Relaxed point defects in AuInO2 (R-3m)

Each is one defect in a periodic cell, named by the atoms that it adds and removes. Nearby atoms may have rearranged, and its site needn't be the most stable one. Unless it was free, the lattice is the bulk crystal's, which may come from another functional.

In in place of one O atom (Au16In17O31, charge +2, atomic moments summing to 0.8 μB), loosely relaxed in r2SCAN+rVV10:
64
Lattice="6.5995 -3.8102 -6.1783 0 7.6205 -6.1783 6.5995 3.8102 6.1783" pbc="T T T"
Au 7.113 4.312 -11.431
In 6.604 0.005 -9.213
In 4.92 2.845 -9.177
In 3.321 5.726 -9.23
O 6.645 1.989 -8.242
O 4.993 4.752 -8.208
O 8.279 4.757 -8.228
Au 9.742 1.7 -6.168
Au 6.624 1.97 -6.19
Au 4.964 4.778 -6.156
Au 8.325 4.757 -6.182
Au 6.608 7.574 -6.16
Au 4.984 -0.99 -6.136
Au 8.263 -0.876 -6.123
Au 3.359 7.601 -6.137
O 6.606 1.915 -4.151
O 1.624 4.744 -4.173
O 4.96 -0.941 -4.1
O 8.29 -0.866 -4.09
O 3.24 1.88 -4.099
O 9.89 1.874 -4.125
O 4.946 4.808 -4.123
O 8.29 4.764 -4.14
O 6.612 7.537 -4.136
O 3.405 7.616 -4.101
O 9.933 7.626 -4.118
O 11.572 4.791 -4.043
In 1.69 6.676 -3.158
In 4.938 0.977 -3.102
In 3.294 3.8 -3.132
In 6.605 3.824 -3.132
In 8.262 6.652 -3.064
In 6.623 -1.833 -2.999
In 1.621 0.927 -2.952
In 8.246 1.001 -3.024
In 9.919 3.807 -3.047
In 4.972 6.671 -2.951
O 4.953 2.874 -2.081
O 8.234 8.589 -2.075
O 5.035 8.717 -2.075
O 3.316 -0.002 -1.987
O 9.91 0.007 -2.002
O 6.592 0.05 -2.006
O 11.566 2.824 -1.995
O 1.65 2.879 -1.982
O 8.25 2.9 -2.025
O 3.242 5.661 -2.031
O 6.632 5.682 -1.987
O 9.883 5.724 -1.98
In 5.723 10.069 -0.328
Au 4.93 2.874 -0.06
Au 9.907 0.018 0.023
Au 8.314 2.914 0.002
Au 8.197 8.554 -0.039
Au 6.656 5.638 0.054
Au 9.853 5.717 0.05
Au 4.679 7.676 0.074
O 4.93 2.891 1.962
O 8.33 2.904 2.03
O 6.632 5.7 2.094
In 6.637 1.9 2.83
In 3.327 1.925 3.066
In 4.966 4.75 3.092
O 6.542 3.675 4.168

In in place of one Au atom (Au15In17O32, charge +2), loosely relaxed in r2SCAN+rVV10:
64
Lattice="6.5995 -3.8102 -6.1783 0 7.6205 -6.1783 6.5995 3.8102 6.1783" pbc="T T T"
O 6.618 3.848 -10.382
In 8.241 2.85 -9.232
In 6.592 5.719 -9.167
O 6.577 1.917 -8.231
O 4.929 4.734 -8.226
O 8.261 4.762 -8.217
Au 4.998 -1.038 -6.167
Au 8.272 -0.844 -6.181
Au 6.588 1.924 -6.184
Au 4.925 4.737 -6.186
Au 8.261 4.759 -6.173
Au 3.222 7.587 -6.194
Au 9.912 7.595 -6.186
O 3.311 1.899 -4.161
O 4.944 4.762 -4.152
O 3.268 7.611 -4.162
O 9.887 7.613 -4.155
O 4.966 -0.98 -4.134
O 8.232 -0.94 -4.143
O 6.6 1.896 -4.143
O 9.892 1.886 -4.136
O 11.544 4.743 -4.148
O 1.635 4.773 -4.141
O 8.244 4.751 -4.139
O 6.586 7.623 -4.125
In 4.949 0.953 -3.095
In 8.244 0.961 -3.056
In 3.304 3.81 -3.12
In 6.595 3.804 -3.09
In 9.894 3.801 -3.092
In 13.189 3.814 -3.103
In 4.944 6.656 -3.087
In 8.24 6.652 -3.09
In 11.541 6.661 -3.139
In 6.595 9.516 -3.055
In 9.886 9.506 -3.098
O 9.909 5.707 -2.057
O 3.272 -0.005 -2.048
O 6.583 0.014 -2.017
O 9.904 -0.012 -2.039
O 11.566 2.832 -2.021
O 1.65 2.859 -2.041
O 4.933 2.851 -2.039
O 8.252 2.861 -2.032
O 3.291 5.696 -2.038
O 6.59 5.703 -2.041
O 4.932 8.559 -2.042
O 8.244 8.564 -2.028
Au 6.563 0.016 0.022
In 0.398 0.55 0.002
Au 4.947 2.845 0.003
Au 8.252 2.844 0.002
Au 3.28 5.658 0.003
Au 6.586 5.699 -0.009
Au 9.919 5.69 -0.024
Au 4.935 8.542 -0.006
Au 8.214 8.586 0.004
O 8.235 2.833 2.042
O 6.587 5.717 2.033
O 4.963 2.849 2.051
In 8.252 4.76 2.988
In 3.302 1.903 3.086
In 4.945 4.752 3.076
O 6.625 3.839 4.205

In in place of one Au atom (Au15In17O32, charge +1, atomic moments summing to 0.9 μB), loosely relaxed in r2SCAN+rVV10:
64
Lattice="6.5995 -3.8102 -6.1783 0 7.6205 -6.1783 6.5995 3.8102 6.1783" pbc="T T T"
O 6.606 3.831 -10.335
In 9.897 5.711 -9.264
In 8.236 2.85 -9.229
In 6.591 5.712 -9.167
O 6.579 1.9 -8.218
O 4.922 4.74 -8.21
O 8.263 4.76 -8.2
Au 4.991 -1.022 -6.172
Au 8.286 -0.824 -6.176
Au 6.593 1.902 -6.175
Au 4.925 4.75 -6.175
Au 8.263 4.761 -6.162
Au 3.238 7.591 -6.19
Au 9.911 7.601 -6.181
O 3.311 1.896 -4.168
O 4.967 -0.981 -4.129
O 8.234 -0.94 -4.117
O 6.601 1.894 -4.134
O 9.888 1.886 -4.138
O 11.545 4.745 -4.148
O 1.637 4.775 -4.147
O 4.947 4.762 -4.142
O 8.243 4.751 -4.131
O 3.274 7.608 -4.144
O 6.585 7.619 -4.126
O 9.89 7.61 -4.148
In 4.944 0.946 -3.097
In 8.246 0.954 -3.05
In 3.298 3.808 -3.125
In 6.593 3.802 -3.088
In 9.898 3.799 -3.096
In 4.94 6.66 -3.083
In 8.241 6.657 -3.091
In 11.545 6.661 -3.122
In 6.592 9.52 -3.071
In 9.89 9.51 -3.098
O 3.273 -0.003 -2.056
O 1.656 2.861 -2.059
O 9.905 5.706 -2.059
O 6.579 0.014 -2.013
O 9.911 -0.007 -2.035
O 11.559 2.835 -2.037
O 4.933 2.85 -2.049
O 8.252 2.861 -2.038
O 3.291 5.695 -2.038
O 6.591 5.706 -2.048
O 4.937 8.563 -2.039
O 8.243 8.565 -2.039
Au 6.565 0.017 0.022
In 0.384 0.544 0
Au 4.937 2.842 -0.009
Au 8.255 2.842 -0.006
Au 3.282 5.669 0.002
Au 6.589 5.718 -0.016
Au 9.919 5.691 -0.028
Au 4.943 8.556 -0.005
Au 8.226 8.586 -0.004
O 4.946 2.84 2.034
O 8.242 2.829 2.028
O 6.586 5.72 2.02
In 8.247 4.757 2.991
In 4.948 4.748 3.064
In 6.595 7.619 3.073
O 6.61 3.822 4.155
